Relaxed structures from a DFT study of Mg substituting for Co at the Σ11 (113)[1-10] symmetric tilt grain boundary in fluorite CoSi2

They can include metastable forms and reference structures, such as a clean host or a free molecule. Learned potentials proposed many of the starting structures, and made any amorphous part.

A periodic cell (59 Co, 1 Mg and 120 Si atoms), relaxed in r2SCAN with the first 26 atoms held:
180
Lattice="9.3966 6.233 0 -5.638 6.233 0 0 0 24.167" pbc="T T T"
Si -1.751 3.025 0.036
Si 1.753 2.995 0.038
Si 3.632 9.229 0.038
Si 0.128 9.258 0.036
Si -3.774 4.719 1.103
Si 3.744 4.719 1.103
Si 0.012 4.784 1.135
Si 1.891 11.017 1.135
Si -1.89 6.442 1.382
Si 5.627 6.442 1.382
Si 0.009 0.153 1.489
Si 1.889 6.386 1.489
Si 1.903 6.186 22.574
Si 3.783 12.419 22.574
Si -1.891 6.326 22.694
Si 5.626 6.326 22.694
Co -0.003 2.228 22.853
Co 1.876 8.461 22.853
Si -3.765 4.527 23.04
Si 3.752 4.527 23.04
Si -0.001 4.692 23.037
Si 1.878 10.925 23.037
Co -3.831 6.83 24.094
Co 3.687 6.83 24.094
Co 0.06 6.886 24.142
Co 7.578 6.886 24.142
Co -1.872 4.109 2.032
Co 5.643 4.108 2.031
Co 1.87 4.044 2.054
Co 3.749 10.278 2.053
Si 1.883 1.765 2.293
Si -0.004 8.031 2.285
Si 3.762 7.999 2.286
Si 7.518 8.031 2.288
Si -0.011 3.487 3.289
Si 3.767 3.486 3.274
Si 1.867 9.72 3.285
Si 5.647 9.719 3.272
Co 5.642 7.438 3.45
Co 0 1.21 3.486
Co -1.876 7.439 3.455
Co 1.876 7.444 3.477
Si 1.878 5.188 4.049
Si 3.759 11.423 4.047
Si -1.878 5.196 4.056
Si 5.638 5.195 4.053
Si -3.752 6.88 4.737
Si -0.004 6.885 4.74
Si 3.763 6.872 4.718
Si 7.51 6.885 4.739
Co -3.757 4.622 5.248
Co 0.001 4.629 5.261
Co 3.758 4.621 5.251
Co 1.877 10.862 5.255
Si 5.641 8.549 5.542
Si 1.875 8.556 5.548
Si -0.002 2.324 5.558
Si -1.877 8.549 5.552
Si 1.88 4.044 6.44
Si 5.635 4.049 6.434
Si -1.881 4.051 6.435
Si 3.758 10.282 6.424
Co 3.757 7.97 6.722
Co 1.878 1.746 6.751
Co 0.002 7.985 6.759
Co 7.514 7.986 6.757
Si -3.765 5.73 7.244
Si 0.007 5.73 7.25
Si 3.753 5.725 7.244
Si 7.524 5.731 7.245
Si 1.886 7.417 7.943
Si 5.628 7.412 7.946
Si -0.004 1.187 7.955
Si -1.877 7.418 7.954
Co -1.876 5.174 8.499
Co 1.883 5.155 8.519
Co 5.632 5.168 8.498
Co 3.756 11.4 8.5
Si -1.893 2.885 8.727
Si 1.884 2.868 8.725
Si 0.004 9.113 8.73
Si 3.765 9.084 8.665
Si -0.035 4.598 9.65
Si -3.685 4.582 9.674
Si 3.799 4.569 9.668
Si 1.809 10.83 9.657
Co 0.003 2.337 10.011
Co -1.885 8.516 10.005
Co 1.917 8.546 10.004
Co 5.601 8.511 9.996
Si 1.894 6.289 10.44
Si -0.035 0.047 10.482
Si -1.876 6.148 10.573
Si 5.646 6.137 10.574
Co 3.756 10.244 10.76
Si 1.883 1.459 10.894
Si 0.026 7.881 10.924
Si 7.479 7.883 10.92
Si 3.775 7.781 10.964
Mg 1.867 3.954 11.563
Co -0.055 5.69 12.016
Co 7.603 5.701 12.022
Si 4.211 3.219 12.119
Si -0.474 3.267 12.115
Co -3.838 5.599 12.053
Co 3.843 5.566 12.059
Si 2.035 9.492 12.12
Si 5.497 9.459 12.115
Si 1.865 1.542 13.159
Si 0.011 7.731 13.214
Si 3.771 7.687 13.221
Si 7.512 7.748 13.212
Si 5.666 6.044 13.52
Si -1.92 6.081 13.499
Si 1.896 6.077 13.56
Si 3.77 12.363 13.575
Co -0.007 2.237 14.128
Co -1.881 8.406 14.124
Co 1.894 8.405 14.117
Co 5.635 8.39 14.126
Si -3.757 4.463 14.367
Si -0.002 4.501 14.402
Si 3.762 4.455 14.406
Si 1.884 10.701 14.384
Si -1.9 2.771 15.38
Si 1.884 2.767 15.364
Si 0.012 8.988 15.377
Si 3.768 8.996 15.374
Co -1.889 5.055 15.547
Co 1.884 5.047 15.576
Co 5.646 5.034 15.561
Co 3.762 11.279 15.558
Si -0.001 1.069 16.122
Si -1.877 7.295 16.138
Si 1.886 7.294 16.144
Si 5.635 7.285 16.144
Si -3.76 5.598 16.835
Si -0.006 5.608 16.816
Si 3.769 5.597 16.841
Si 7.523 5.606 16.819
Co 1.88 1.619 17.337
Co 0.002 7.854 17.345
Co 3.762 7.855 17.348
Co 7.518 7.856 17.341
Si -1.886 3.933 17.639
Si 1.884 3.923 17.641
Si 5.636 3.926 17.647
Si 3.765 10.16 17.64
Si 0.002 2.196 18.515
Si -1.878 8.422 18.527
Si 1.881 8.428 18.522
Si 5.643 8.422 18.532
Co 0.001 4.504 18.814
Co 1.883 10.738 18.817
Co -3.757 4.489 18.853
Co 3.759 4.486 18.856
Si -3.765 6.746 19.334
Si 0.007 6.747 19.339
Si 3.753 6.744 19.339
Si 7.525 6.749 19.337
Si -1.872 5.057 20.044
Si 1.874 5.057 20.04
Si 5.646 5.057 20.044
Si 3.756 11.29 20.041
Co 0.002 1.073 20.591
Co -1.878 7.293 20.591
Co 1.881 7.305 20.594
Co 5.641 7.293 20.593
Si 3.763 3.349 20.827
Si -0.007 3.389 20.761
Si 1.874 9.622 20.763
Si 5.644 9.584 20.826
Si 1.952 1.625 21.768
Si -0.08 7.879 21.784
Si 3.831 7.858 21.768
Si 7.438 7.88 21.785
Co 1.849 3.909 22.082
Co -1.854 3.961 22.096
Co 5.663 3.96 22.096
Co 3.73 10.142 22.083

A slab (59 Co, 1 Mg and 120 Si atoms, net moment 0.7 μB), relaxed in r2SCAN with the first 26 atoms held:
180
Lattice="9.3966 6.233 0 -5.638 6.233 0 0 0 36.9" pbc="T T F"
Si 1.898 6.158 16.86
Si 3.777 12.391 16.86
Si -1.894 6.297 16.988
Si 5.623 6.297 16.988
Co -0.006 2.196 17.152
Co 1.874 8.429 17.152
Si -3.769 4.502 17.34
Si 3.748 4.502 17.34
Si -0.004 4.662 17.339
Si 1.875 10.895 17.339
Co -3.834 6.801 18.39
Co 3.683 6.801 18.39
Co 0.057 6.857 18.439
Co 7.574 6.857 18.439
Si -1.757 2.994 18.504
Si 1.75 2.966 18.503
Si 0.123 9.226 18.504
Si 3.63 9.199 18.503
Si -3.775 4.689 19.567
Si 3.742 4.689 19.567
Si 0.009 4.753 19.599
Si 1.889 10.986 19.599
Si -1.894 6.41 19.857
Si 5.624 6.41 19.857
Si 0.006 0.122 19.954
Si 1.886 6.355 19.954
Si -0.046 3.308 6.502
Si 1.834 9.541 6.502
Co 0.043 5.592 6.836
Co 7.56 5.592 6.836
Si 0.107 7.9 7.226
Si 7.625 7.9 7.226
Si 1.733 1.738 7.258
Si 3.613 7.971 7.258
Si -1.783 6.137 7.972
Si 5.734 6.137 7.972
Si -5.604 6.228 7.971
Si 1.913 6.227 7.971
Co -1.922 8.365 8.243
Co 5.595 8.365 8.243
Co -0.019 2.237 8.615
Co 1.861 8.47 8.614
Si -3.781 4.382 8.699
Si 3.736 4.382 8.698
Si 0.026 4.478 8.771
Si 1.906 10.71 8.771
Si -1.976 2.722 9.588
Si 1.93 2.734 9.623
Si -0.097 8.956 9.588
Si 3.809 8.967 9.623
Co -1.923 5.003 9.905
Co 1.917 5.003 9.946
Co 5.594 5.003 9.905
Co 3.797 11.236 9.946
Si -1.897 7.275 10.334
Si 5.62 7.275 10.334
Si -0.006 0.995 10.457
Si 1.873 7.229 10.457
Si -0.017 5.571 11.12
Si 7.501 5.571 11.12
Si -3.75 5.572 11.176
Si 3.768 5.572 11.176
Co 1.9 1.593 11.616
Co -0.039 7.819 11.598
Co 3.779 7.826 11.616
Co 7.478 7.818 11.598
Si -1.896 3.873 11.955
Si 1.89 3.88 11.966
Si 5.622 3.873 11.955
Si 3.769 10.113 11.966
Si -0.014 2.16 12.794
Si -1.883 8.397 12.834
Si 1.866 8.393 12.794
Si 5.634 8.397 12.834
Co -0.008 4.466 13.11
Co 1.871 10.7 13.11
Co -3.758 4.452 13.177
Co 3.759 4.452 13.177
Si -3.767 6.714 13.621
Si 0 6.715 13.613
Si 3.751 6.714 13.621
Si 7.517 6.715 13.613
Si -1.875 5.024 14.346
Si 1.865 5.026 14.338
Si 5.642 5.024 14.346
Si 3.744 11.259 14.338
Co -0.007 1.048 14.875
Co -1.88 7.261 14.885
Co 1.873 7.281 14.874
Co 5.637 7.261 14.884
Si 3.762 3.315 15.136
Si -0.011 3.357 15.059
Si 5.642 9.548 15.136
Si 1.869 9.59 15.059
Si 1.946 1.595 16.058
Si 3.825 7.828 16.057
Si 7.436 7.85 16.076
Si -0.081 7.85 16.075
Co -1.856 3.929 16.399
Co 1.845 3.88 16.38
Co 5.661 3.929 16.399
Co 3.724 10.113 16.38
Co 1.869 4.015 20.517
Co -1.877 4.078 20.497
Co 5.641 4.078 20.5
Co 3.748 10.25 20.518
Si 1.876 1.737 20.764
Si -0.007 8 20.757
Si 3.762 7.972 20.761
Si 7.513 7.998 20.757
Si -0.014 3.447 21.74
Si 3.764 3.457 21.741
Si 1.868 9.689 21.749
Si 5.643 9.69 21.742
Co -1.884 7.414 21.931
Co 1.878 7.414 21.945
Co 5.641 7.414 21.934
Co -0.007 1.176 21.951
Si -1.892 5.171 22.519
Si 1.88 5.163 22.51
Si 5.634 5.171 22.522
Si 3.753 11.396 22.514
Si 3.762 6.848 23.204
Si -3.76 6.854 23.219
Si -0.005 6.855 23.207
Si 7.513 6.86 23.233
Co -3.769 4.591 23.719
Co -0.001 4.592 23.691
Co 3.755 4.594 23.717
Co 1.878 10.835 23.714
Si -0.01 2.297 24.015
Si -1.9 8.524 24.03
Si 1.881 8.535 24.01
Si 5.64 8.52 24.034
Si -1.876 4.006 24.868
Si 1.87 4.004 24.885
Si 5.637 4.029 24.893
Si 3.749 10.251 24.898
Co 1.833 1.721 25.245
Co 3.741 7.945 25.219
Co 0.016 7.974 25.215
Co 7.54 7.966 25.262
Si -3.784 5.711 25.705
Si 0.018 5.73 25.651
Si 3.752 5.702 25.714
Si 7.538 5.718 25.702
Si -1.888 7.379 26.374
Si 5.633 7.396 26.433
Si -0.009 1.179 26.542
Si 1.868 7.414 26.476
Co -1.84 5.144 26.859
Co 1.845 5.143 26.912
Co 5.668 5.168 26.917
Co 3.726 11.371 26.967
Si 0.03 9.114 27.212
Si 3.723 9.062 27.171
Si 1.838 2.843 27.256
Si -1.865 2.858 27.262
Si -0.036 4.54 28.042
Si 3.769 4.534 28.045
Si -3.676 4.587 28.016
Si 1.802 10.801 28.185
Co -1.868 8.509 28.294
Co 5.578 8.562 28.374
Co 1.88 8.552 28.536
Co -0.016 2.335 28.668
Si -1.827 6.26 28.914
Si 1.906 6.303 28.872
Si 0.061 0.062 28.955
Si 5.614 6.285 28.954
Co 3.799 10.177 29.24
Si -0.061 8.033 29.543
Si 2.016 1.688 29.63
Si 7.401 8.029 29.594
Si 3.753 7.879 29.669
Co 3.688 5.602 30.006
Co -3.711 5.659 29.963
Si 3.867 3.365 30.39
Mg 1.225 4.149 30.411
Si 5.813 9.72 30.418

A slab (59 Co, 1 Mg and 120 Si atoms, net moment 1.2 μB), relaxed in r2SCAN with the first 26 atoms held:
180
Lattice="9.3966 6.233 0 -5.638 6.233 0 0 0 36.9" pbc="T T F"
Si 1.898 6.158 16.86
Si 3.777 12.391 16.86
Si -1.894 6.297 16.988
Si 5.623 6.297 16.988
Co -0.006 2.196 17.152
Co 1.874 8.429 17.152
Si -3.769 4.502 17.34
Si 3.748 4.502 17.34
Si -0.004 4.662 17.339
Si 1.875 10.895 17.339
Co -3.834 6.801 18.39
Co 3.683 6.801 18.39
Co 0.057 6.857 18.439
Co 7.574 6.857 18.439
Si -1.757 2.994 18.504
Si 1.75 2.966 18.503
Si 0.123 9.226 18.504
Si 3.63 9.199 18.503
Si -3.775 4.689 19.567
Si 3.742 4.689 19.567
Si 0.009 4.753 19.599
Si 1.889 10.986 19.599
Si -1.894 6.41 19.857
Si 5.624 6.41 19.857
Si 0.006 0.122 19.954
Si 1.886 6.355 19.954
Mg 7.502 5.553 6.131
Si 1.869 9.181 6.305
Si 0.054 3.335 6.49
Co 0.067 5.59 6.848
Si 0.084 7.863 7.237
Si 7.67 8.044 7.17
Si 1.759 1.751 7.253
Si 3.645 7.862 7.257
Si 0.066 0.09 7.947
Si -1.774 6.14 7.964
Si 5.524 6.053 7.966
Si 1.908 6.208 8.007
Co 5.638 8.321 8.232
Co -1.918 8.367 8.278
Co -0.015 2.282 8.616
Co 1.876 8.491 8.565
Si -3.763 4.336 8.692
Si 3.755 4.381 8.708
Si 0.042 4.497 8.791
Si 1.839 10.689 8.77
Si -1.962 2.717 9.608
Si 1.922 2.743 9.64
Si -0.076 8.95 9.604
Si 3.823 8.964 9.589
Co 3.77 11.255 9.849
Co -1.931 5.002 9.904
Co 1.935 5.017 9.962
Co 5.602 4.996 9.966
Si -1.895 7.273 10.347
Si 5.632 7.266 10.328
Si 0.001 1.018 10.447
Si 1.87 7.262 10.437
Si -0.011 5.567 11.125
Si 7.514 5.569 11.128
Si -3.776 5.568 11.15
Si 3.77 5.579 11.202
Co 1.899 1.583 11.625
Co -0.035 7.806 11.609
Co 3.783 7.843 11.595
Co 7.483 7.814 11.602
Si 3.764 10.132 11.923
Si -1.896 3.874 11.955
Si 1.893 3.876 11.974
Si 5.622 3.86 11.974
Si -0.012 2.158 12.795
Si -1.882 8.397 12.836
Si 1.873 8.393 12.792
Si 5.634 8.395 12.826
Co -0.009 4.462 13.116
Co 1.882 10.699 13.117
Co -3.768 4.455 13.158
Co 3.758 4.454 13.192
Si -3.766 6.712 13.624
Si 0.001 6.711 13.618
Si 3.753 6.724 13.608
Si 7.518 6.715 13.617
Si -1.881 5.022 14.342
Si 1.865 5.028 14.34
Si 5.648 5.025 14.347
Si 3.747 11.259 14.336
Co -0.006 1.046 14.875
Co -1.88 7.258 14.888
Co 1.875 7.281 14.874
Co 5.637 7.264 14.884
Si 3.763 3.31 15.142
Si -0.014 3.355 15.063
Si 1.872 9.588 15.06
Si 5.639 9.552 15.126
Si 1.946 1.595 16.059
Si -0.081 7.85 16.076
Si 3.825 7.829 16.056
Si 7.435 7.85 16.077
Co -1.858 3.929 16.397
Co 1.844 3.88 16.381
Co 5.662 3.929 16.4
Co 3.725 10.113 16.381
Co 1.869 4.016 20.517
Co -1.876 4.079 20.499
Co 5.641 4.079 20.499
Co 3.748 10.249 20.518
Si 1.879 1.738 20.76
Si -0.006 8 20.758
Si 3.758 7.971 20.759
Si 7.512 8 20.758
Si -0.013 3.453 21.746
Si 3.764 3.459 21.744
Si 1.866 9.686 21.745
Si 5.643 9.692 21.745
Co -0.003 1.18 21.95
Co -1.882 7.415 21.931
Co 1.876 7.413 21.95
Co 5.636 7.415 21.93
Si -1.888 5.171 22.521
Si 1.877 5.164 22.509
Si 5.63 5.171 22.52
Si 3.756 11.397 22.509
Si -3.758 6.849 23.204
Si 3.76 6.849 23.203
Si -0.007 6.861 23.221
Si 7.511 6.862 23.221
Co -3.765 4.593 23.724
Co -0.001 4.601 23.704
Co 3.752 4.593 23.724
Co 1.878 10.835 23.704
Si -0.01 2.302 24.013
Si -1.891 8.521 24.03
Si 1.87 8.535 24.013
Si 5.626 8.521 24.03
Si -1.874 4.028 24.89
Si 1.869 4.01 24.887
Si 5.643 4.027 24.89
Si 3.748 10.242 24.887
Co 1.843 1.705 25.225
Co 3.723 7.938 25.224
Co 0.012 7.976 25.238
Co 7.529 7.976 25.238
Si -3.77 5.706 25.711
Si 0.033 5.729 25.675
Si 3.747 5.705 25.711
Si 7.55 5.729 25.675
Si -1.886 7.408 26.418
Si 5.631 7.408 26.418
Si -0.024 1.167 26.505
Si 1.855 7.4 26.505
Co 1.842 5.126 26.946
Co -1.815 5.177 26.904
Co 5.702 5.177 26.904
Co 3.721 11.359 26.946
Si 1.808 2.825 27.176
Si -1.876 2.876 27.232
Si 0.003 9.109 27.232
Si 3.687 9.057 27.175
Si -3.681 4.613 28.012
Si 3.836 4.613 28.012
Si -0.068 4.551 28.167
Si 1.812 10.784 28.167
Co -1.944 8.599 28.338
Co 5.573 8.6 28.337
Co -0.043 2.299 28.575
Co 1.836 8.533 28.575
Si 0.01 0.061 28.933
Si -1.862 6.331 28.938
Si 1.89 6.294 28.933
Si 5.655 6.331 28.938
Co 1.912 3.968 29.229
Co 3.792 10.201 29.23
Si -0.124 8.047 29.569
Si 7.393 8.047 29.569
Si 1.911 1.695 29.65
Si 3.79 7.928 29.65
Co -3.762 5.688 29.964
Co 3.756 5.688 29.964
Si 3.922 3.506 30.415
Si 5.802 9.739 30.415

A slab (59 Co, 1 Mg and 120 Si atoms, net moment 1.2 μB), relaxed in r2SCAN with the first 26 atoms held:
180
Lattice="9.3966 6.233 0 -5.638 6.233 0 0 0 36.9" pbc="T T F"
Si 1.898 6.158 16.86
Si 3.777 12.391 16.86
Si -1.894 6.297 16.988
Si 5.623 6.297 16.988
Co -0.006 2.196 17.152
Co 1.874 8.429 17.152
Si -3.769 4.502 17.34
Si 3.748 4.502 17.34
Si -0.004 4.662 17.339
Si 1.875 10.895 17.339
Co -3.834 6.801 18.39
Co 3.683 6.801 18.39
Co 0.057 6.857 18.439
Co 7.574 6.857 18.439
Si -1.757 2.994 18.504
Si 1.75 2.966 18.503
Si 0.123 9.226 18.504
Si 3.63 9.199 18.503
Si -3.775 4.689 19.567
Si 3.742 4.689 19.567
Si 0.009 4.753 19.599
Si 1.889 10.986 19.599
Si -1.894 6.41 19.857
Si 5.624 6.41 19.857
Si 0.006 0.122 19.954
Si 1.886 6.355 19.954
Si 1.846 9.387 6.279
Si -0.028 3.534 6.374
Mg 4.438 10.23 6.433
Co 0.023 5.742 6.929
Si 1.796 2.039 7.186
Si -1.869 2.156 7.165
Si 3.486 7.888 7.328
Si 0.139 8.038 7.283
Si -5.502 6.209 7.94
Si 5.567 6.156 8.001
Si -1.796 6.176 8.058
Si 1.852 6.402 8.062
Si 1.921 11.076 8.065
Co 5.572 8.418 8.15
Co -1.931 8.41 8.253
Co -0.046 2.193 8.419
Si 3.825 4.437 8.701
Co 1.849 8.895 8.702
Si -3.778 4.434 8.804
Si 0.016 4.468 8.779
Si -1.926 2.735 9.617
Si 1.873 2.773 9.604
Si -0.166 8.947 9.643
Si 3.875 8.933 9.657
Co 5.79 4.941 9.93
Co 1.964 5.071 9.891
Co 3.65 11.172 9.915
Co -1.937 5.012 9.954
Si 5.673 7.25 10.32
Si -0.035 1.02 10.371
Si -1.923 7.289 10.361
Si 1.879 7.327 10.435
Si 3.853 5.54 11.127
Si 0.009 5.576 11.114
Si -3.839 5.566 11.162
Si 7.538 5.609 11.204
Co 1.849 1.601 11.575
Co -0.044 7.809 11.613
Co 3.815 7.784 11.6
Co 7.491 7.851 11.606
Si 1.892 3.898 11.931
Si -1.891 3.895 11.98
Si 5.638 3.86 11.991
Si 3.766 10.09 11.975
Si -0.017 2.17 12.794
Si -1.911 8.387 12.819
Si 1.887 8.373 12.798
Si 5.64 8.393 12.842
Co 0.008 4.474 13.109
Co 1.886 10.68 13.141
Co 3.762 4.448 13.152
Co -3.771 4.459 13.169
Si -3.772 6.725 13.599
Si -0.001 6.715 13.62
Si 3.76 6.705 13.62
Si 7.52 6.718 13.61
Si -1.878 5.032 14.341
Si 1.879 5.026 14.332
Si 5.643 5.022 14.35
Si 3.75 11.264 14.352
Co -0.003 1.049 14.873
Co -1.885 7.266 14.881
Co 1.875 7.275 14.876
Co 5.64 7.26 14.889
Si 3.759 3.318 15.126
Si -0.01 3.359 15.058
Si 5.642 9.548 15.134
Si 1.871 9.578 15.075
Si 1.946 1.597 16.059
Si -0.084 7.85 16.076
Si 3.827 7.828 16.059
Si 7.437 7.851 16.078
Co -1.856 3.933 16.395
Co 1.846 3.882 16.378
Co 5.658 3.927 16.399
Co 3.727 10.112 16.385
Co 1.869 4.016 20.517
Co -1.876 4.079 20.498
Co 5.641 4.078 20.498
Co 3.748 10.248 20.518
Si 1.879 1.738 20.76
Si -0.006 7.999 20.758
Si 3.757 7.971 20.759
Si 7.511 8 20.758
Si -0.013 3.453 21.745
Si 3.764 3.459 21.744
Si 1.867 9.686 21.745
Si 5.644 9.692 21.744
Co -0.004 1.18 21.95
Co -1.881 7.414 21.931
Co 5.635 7.414 21.93
Co 1.876 7.413 21.95
Si -1.887 5.17 22.52
Si 1.877 5.163 22.509
Si 5.629 5.17 22.52
Si 3.756 11.396 22.509
Si -3.758 6.848 23.203
Si 3.76 6.848 23.203
Si -0.007 6.861 23.221
Si 7.51 6.861 23.22
Co -3.765 4.593 23.724
Co -0.001 4.601 23.704
Co 3.752 4.593 23.724
Co 1.878 10.834 23.704
Si -0.01 2.301 24.013
Si -1.891 8.521 24.029
Si 1.869 8.534 24.013
Si 5.626 8.521 24.029
Si -1.874 4.027 24.89
Si 1.869 4.009 24.887
Si 5.643 4.027 24.89
Si 3.748 10.242 24.887
Co 1.843 1.704 25.224
Co 3.723 7.937 25.224
Co 0.012 7.976 25.238
Co 7.529 7.975 25.238
Si -3.77 5.705 25.711
Si 0.033 5.728 25.675
Si 3.747 5.705 25.711
Si 7.55 5.728 25.675
Si -1.886 7.407 26.418
Si 5.631 7.407 26.418
Si -0.024 1.167 26.505
Si 1.855 7.4 26.505
Co 1.841 5.125 26.946
Co -1.815 5.176 26.904
Co 5.702 5.176 26.904
Co 3.721 11.358 26.946
Si 1.808 2.824 27.175
Si -1.876 2.875 27.232
Si 0.003 9.108 27.232
Si 3.687 9.057 27.175
Si -3.681 4.612 28.012
Si 3.836 4.612 28.012
Si -0.068 4.55 28.167
Si 1.812 10.784 28.167
Co -1.944 8.599 28.337
Co 5.573 8.599 28.337
Co -0.043 2.299 28.575
Co 1.836 8.532 28.575
Si 0.01 0.06 28.933
Si -1.862 6.331 28.938
Si 1.89 6.293 28.933
Si 5.655 6.331 28.938
Co 1.912 3.967 29.229
Co 3.792 10.2 29.229
Si 1.911 1.694 29.65
Si 3.79 7.927 29.65
Si -0.124 8.046 29.569
Si 7.393 8.046 29.569
Co -3.762 5.687 29.964
Co 3.756 5.687 29.964
Si 3.923 3.505 30.415
Si 5.802 9.738 30.415

A slab (60 Co and 120 Si atoms, net moment 2.6 μB), relaxed in r2SCAN with the first 26 atoms held:
180
Lattice="9.3966 6.233 0 -5.638 6.233 0 0 0 36.9" pbc="T T F"
Si 1.898 6.158 16.86
Si 3.777 12.391 16.86
Si -1.894 6.297 16.988
Si 5.623 6.297 16.988
Co -0.006 2.196 17.152
Co 1.874 8.429 17.152
Si -3.769 4.502 17.34
Si 3.748 4.502 17.34
Si -0.004 4.662 17.339
Si 1.875 10.895 17.339
Co -3.834 6.801 18.39
Co 3.683 6.801 18.39
Co 0.057 6.857 18.439
Co 7.574 6.857 18.439
Si -1.757 2.994 18.504
Si 1.75 2.966 18.503
Si 0.123 9.226 18.504
Si 3.63 9.199 18.503
Si -3.775 4.689 19.567
Si 3.742 4.689 19.567
Si 0.009 4.753 19.599
Si 1.889 10.986 19.599
Si -1.894 6.41 19.857
Si 5.624 6.41 19.857
Si 0.006 0.122 19.954
Si 1.886 6.355 19.954
Si 1.829 9.438 6.289
Si -0.056 3.382 6.511
Co 0.101 5.666 6.918
Si 1.727 1.822 7.245
Si 3.553 7.908 7.248
Si 0.123 8.006 7.272
Si 7.608 8.015 7.26
Co 3.794 10.196 7.557
Si -0.007 0.086 7.844
Si 5.44 6.105 7.963
Si -1.72 6.201 7.999
Si 1.884 6.451 8.051
Si 1.755 11.082 8.102
Co 5.553 8.317 8.254
Co -1.923 8.391 8.261
Co -0.025 2.247 8.646
Si -3.742 4.353 8.744
Si 3.836 4.425 8.703
Co 1.855 8.867 8.688
Si 0.043 4.473 8.804
Si -1.981 2.72 9.614
Si 1.929 2.786 9.6
Si -0.159 8.929 9.635
Si 3.855 8.887 9.685
Co 3.576 11.15 9.844
Co 5.841 4.905 9.945
Co -1.97 5.024 9.877
Co 1.987 5.09 9.885
Si 5.674 7.211 10.347
Si -0.035 0.954 10.438
Si -1.924 7.281 10.356
Si 1.882 7.32 10.447
Si 3.87 5.53 11.127
Si -3.854 5.551 11.114
Si -0.004 5.57 11.094
Si 7.536 5.621 11.233
Co 1.857 1.59 11.584
Co -0.047 7.796 11.609
Co 3.813 7.774 11.623
Co 7.488 7.85 11.625
Si -1.895 3.902 11.945
Si 1.897 3.894 11.93
Si 5.641 3.842 12.004
Si 3.761 10.088 11.962
Si -0.014 2.172 12.803
Si -1.907 8.388 12.821
Si 1.881 8.369 12.806
Si 5.638 8.398 12.845
Co -3.774 4.469 13.14
Co 0.003 4.476 13.087
Co 1.892 10.677 13.142
Co 3.762 4.448 13.152
Si -3.771 6.724 13.607
Si 0.001 6.712 13.623
Si 3.756 6.699 13.637
Si 7.519 6.714 13.63
Si -1.881 5.028 14.329
Si 1.872 5.022 14.329
Si 5.646 5.021 14.354
Si 3.754 11.263 14.353
Co -0.001 1.05 14.874
Co -1.884 7.264 14.878
Co 1.871 7.273 14.879
Co 5.639 7.263 14.891
Si 3.761 3.317 15.127
Si -0.011 3.365 15.051
Si 1.873 9.577 15.077
Si 5.64 9.558 15.122
Si 1.948 1.596 16.062
Si -0.087 7.848 16.082
Si 3.827 7.829 16.064
Si 7.437 7.854 16.081
Co -1.856 3.935 16.388
Co 1.845 3.881 16.376
Co 5.658 3.926 16.4
Co 3.728 10.111 16.385
Co 1.868 4.015 20.517
Co -1.876 4.079 20.498
Co 5.641 4.078 20.498
Co 3.749 10.248 20.517
Si 1.879 1.738 20.76
Si -0.006 8 20.758
Si 3.758 7.971 20.759
Si 7.512 8 20.759
Si -0.013 3.453 21.745
Si 3.764 3.459 21.744
Si 1.866 9.686 21.745
Si 5.644 9.692 21.744
Co -1.881 7.415 21.931
Co 1.876 7.413 21.95
Co 5.636 7.415 21.93
Co -0.004 1.18 21.95
Si -1.887 5.171 22.52
Si 1.877 5.163 22.509
Si 5.629 5.171 22.52
Si 3.756 11.397 22.509
Si -3.758 6.848 23.203
Si 3.76 6.848 23.203
Si -0.006 6.861 23.221
Si 7.511 6.861 23.22
Co -3.765 4.593 23.724
Co -0.001 4.601 23.704
Co 3.752 4.593 23.724
Co 1.878 10.834 23.704
Si -0.01 2.301 24.013
Si -1.891 8.521 24.029
Si 1.869 8.535 24.013
Si 5.626 8.521 24.029
Si -1.874 4.027 24.89
Si 1.869 4.009 24.887
Si 5.643 4.027 24.89
Si 3.748 10.242 24.887
Co 1.844 1.704 25.224
Co 3.723 7.938 25.224
Co 0.012 7.976 25.238
Co 7.529 7.976 25.238
Si -3.77 5.705 25.711
Si 0.033 5.728 25.675
Si 3.747 5.705 25.711
Si 7.55 5.728 25.675
Si -1.886 7.407 26.418
Si 5.631 7.407 26.418
Si -0.024 1.167 26.505
Si 1.855 7.4 26.505
Co 1.841 5.125 26.946
Co -1.815 5.176 26.904
Co 5.702 5.177 26.904
Co 3.721 11.358 26.947
Si 1.808 2.824 27.175
Si -1.876 2.875 27.232
Si 0.004 9.108 27.232
Si 3.687 9.057 27.175
Si -3.681 4.612 28.012
Si 3.836 4.612 28.012
Si -0.068 4.55 28.167
Si 1.812 10.784 28.166
Co -1.944 8.599 28.337
Co 5.573 8.599 28.337
Co -0.043 2.299 28.575
Co 1.837 8.532 28.575
Si 0.01 0.06 28.933
Si -1.862 6.331 28.938
Si 1.89 6.293 28.933
Si 5.655 6.331 28.938
Co 1.913 3.967 29.229
Co 3.792 10.2 29.23
Si 1.911 1.694 29.65
Si 3.79 7.927 29.65
Si -0.124 8.047 29.569
Si 7.393 8.047 29.569
Co -3.761 5.687 29.964
Co 3.756 5.687 29.964
Si 3.923 3.505 30.415
Si 5.802 9.738 30.415
